Relaxed crystal structures

RbHf2Se6 (Immm), relaxed in r2SCAN:
{"group": "Immm", "cell": {"a": 3.774, "b": 5.359, "c": 22.899}, "sites": [["Rb", "2a", 0, 0, 0], ["Hf", "4i", 0, 0, 0.1837], ["Se", "4j", 0.5, 0, 0.269], ["Se", "8l", 0, 0.2525, 0.3836]]}
